Relaxed surfaces of BiCaO3 (R3)

Miller indices refer to the conventional cell with roughly a = 5.8 Å, c = 14.8 Å. A slab's termination, or an adsorbate's site, needn't be the most stable one. Unless it was free, the lattice is the bulk crystal's, which may come from another functional.

A (0001) slab (6 Bi, 6 Ca and 18 O atoms), relaxed in r2SCAN+rVV10 with the first 12 atoms held:
30
Lattice="5.8408 0 0 -2.9204 5.0583 0 0 0 29.2493" pbc="T T F"
Bi 0 0 11.8
Bi 0 3.372 12.479
O 1.614 0.13 13.173
O 4.921 1.333 13.173
O 2.226 3.596 13.173
Ca 2.92 1.686 14.152
Ca 0 0 15.008
O 3.589 0.053 15.785
O 1.172 1.923 15.785
O 4 3.082 15.785
Bi 0 3.372 16.77
Bi 2.92 1.686 17.449
Bi 0 0 7.516
O 1.786 0.119 8.505
O 4.844 1.487 8.505
O 2.131 3.452 8.505
Ca 0 3.372 9.177
Ca 2.92 1.686 9.691
O 0.715 1.826 10.977
O -1.697 3.526 10.977
O 0.981 4.764 10.977
O -0.758 1.877 18.087
O 1.674 3.463 18.087
O -0.916 4.777 18.087
Ca 0 0 19.477
Ca 0 3.372 19.962
O 3.886 0.213 20.587
O 1.161 1.586 20.587
O 3.713 3.259 20.587
Bi 2.92 1.686 21.622

A (11-20) slab (8 Bi, 8 Ca and 24 O atoms), relaxed in r2SCAN+rVV10 with the first 16 atoms held:
40
Lattice="6.0056 0 0 0.3251 8.3711 0 0 0 26.2592" pbc="T T F"
O 3.848 4.379 11.043
Bi 3.534 2.398 11.737
Ca 0.183 4.199 11.737
Ca 3.586 6.509 11.737
Bi 6.314 8.36 11.737
O 3.695 0.406 12.406
O 5.721 6.271 12.817
O 1.905 3.044 12.908
O 4.743 3.061 13.351
O 2.578 6.251 13.738
O 0.683 0.193 13.963
Ca 3.023 0.014 14.657
Ca 0.421 2.323 14.657
Bi 3.149 4.175 14.657
Bi 0.694 6.584 14.657
O 0.855 4.591 15.326
O 4.259 3.12 7.923
O 0.856 0.273 8.157
O 3 6.053 8.201
Bi 0.578 6.71 8.689
Ca 0.193 2.277 8.76
Bi 3.058 4.217 9.042
Ca 3.243 8.323 9.001
O 1.057 4.313 9.466
O 2.511 2.079 9.963
O 5.042 7.398 10.123
O 1.796 7.08 10.446
O 5.391 2.124 10.823
O 2.573 2.086 15.545
O 5.112 7.338 15.837
O 1.899 7.229 16.294
O 5.362 2.108 16.74
O 3.831 4.321 17.003
Bi 3.403 2.267 17.439
Ca 0.246 4.185 17.543
Ca 3.642 6.466 17.627
Bi 6.289 8.145 17.68
O 3.724 0.313 18.076
O 5.792 6.235 18.346
O 1.825 2.809 18.499

A (02-21) slab (10 Bi, 10 Ca and 30 O atoms), relaxed in r2SCAN+rVV10 with the first 20 atoms held:
50
Lattice="5.8408 0 0 -2.9204 10.0809 0 0 0 28.0389" pbc="T T F"
Ca 2.92 6.527 11.809
O 0.669 7.302 11.887
Ca 0 0.502 12.497
O 4.092 2.151 12.536
O -0.92 9.558 12.682
O 2.226 4.473 12.944
Bi 0 3.752 13.048
Bi 0 7.982 13.766
O -1.841 6.962 13.887
O 1.614 9.357 13.867
Ca 2.92 1.064 14.303
O 0.669 1.838 14.38
Ca 2.92 5.119 14.991
O 1.172 6.769 15.03
O -0.92 4.094 15.175
O -0.694 9.09 15.438
Bi 2.92 8.37 15.542
Bi 0 2.519 16.26
O 4 1.499 16.381
O 1.614 3.893 16.361
O 5.196 0.661 7.803
Ca 3.078 1.068 8.011
Bi 2.759 8.864 8.736
O 0.682 8.075 8.989
O 3.562 2.562 9.437
O 1.62 0.217 9.458
Ca -0.137 1.95 9.669
Ca -0.012 5.99 9.989
O 1.838 4.899 10.185
O -1.731 7.739 10.369
O 1.87 9.908 10.498
Bi -0.129 9.051 10.695
Bi 2.879 3.416 11.22
O -1.318 4.737 11.231
O 1.09 2.307 11.505
O 3.583 6.594 16.803
Ca -0.071 5.573 16.924
O 1.131 1.242 17.485
Ca 0.009 9.785 17.545
O 2.141 8.824 17.586
O -0.774 3.575 17.894
Bi 3.074 2.859 18.214
Bi 2.911 7.208 18.745
O 1.03 6.253 18.791
O -1.166 8.54 19.104
Ca 5.715 0.281 19.232
O 3.689 1.125 19.174
O -1.702 5.89 19.653
O 1.99 8.339 20.247
Bi -0.019 7.238 20.355

A (11-20) slab (12 Bi, 12 Ca and 36 O atoms), relaxed in r2SCAN+rVV10 with the first 20 atoms held:
60
Lattice="6.0056 0 0 0.3251 8.3711 0 0 0 32.1" pbc="T T F"
O 4.743 3.061 13.351
O 2.578 6.251 13.738
O 0.683 0.193 13.963
Ca 3.023 0.014 14.657
Ca 0.421 2.323 14.657
Bi 3.149 4.175 14.657
Bi 0.694 6.584 14.657
O 0.855 4.591 15.326
O 2.556 2.085 15.737
O 5.071 7.23 15.829
O 1.902 7.247 16.271
O 5.418 2.066 16.658
O 3.848 4.379 16.883
Bi 3.534 2.398 17.578
Ca 0.183 4.199 17.578
Ca 3.586 6.509 17.578
Bi 6.314 8.36 17.578
O 3.695 0.406 18.247
O 1.905 3.044 18.749
O 5.721 6.271 18.657
O 4.168 2.92 7.907
O 0.88 0.212 8.113
O 2.964 5.969 8.133
Bi 0.613 6.642 8.62
Ca 0.154 2.192 8.749
Ca 3.269 8.305 8.943
Bi 3.049 4.135 9.005
O 1.039 4.221 9.395
O 2.483 1.977 10.045
O 5.063 7.392 10.079
O 1.82 7.001 10.389
O 5.4 2.053 10.84
O 3.879 4.381 10.899
Ca 0.254 4.144 11.674
Ca 3.602 6.519 11.739
Bi 0.375 8.258 11.657
Bi 3.554 2.291 11.787
O 3.696 0.349 12.475
O 5.753 6.231 12.78
O 1.949 3.079 12.906
O 4.725 3.075 19.193
O 2.567 6.183 19.558
O 0.708 0.153 19.768
Ca 0.349 2.241 20.544
Bi 3.112 4.113 20.478
Bi 0.696 6.558 20.506
Ca 3.341 8.318 20.466
O 0.82 4.54 21.133
O 2.54 2.018 21.374
O 5.114 7.329 21.665
O 1.907 7.21 22.114
O 5.3 2.042 22.561
O 3.788 4.247 22.973
Bi 3.343 2.199 23.285
Ca 0.198 4.123 23.38
Ca 3.633 6.42 23.466
Bi 6.27 8.126 23.534
O 3.727 0.261 23.958
O 5.791 6.195 24.156
O 1.707 2.647 24.302
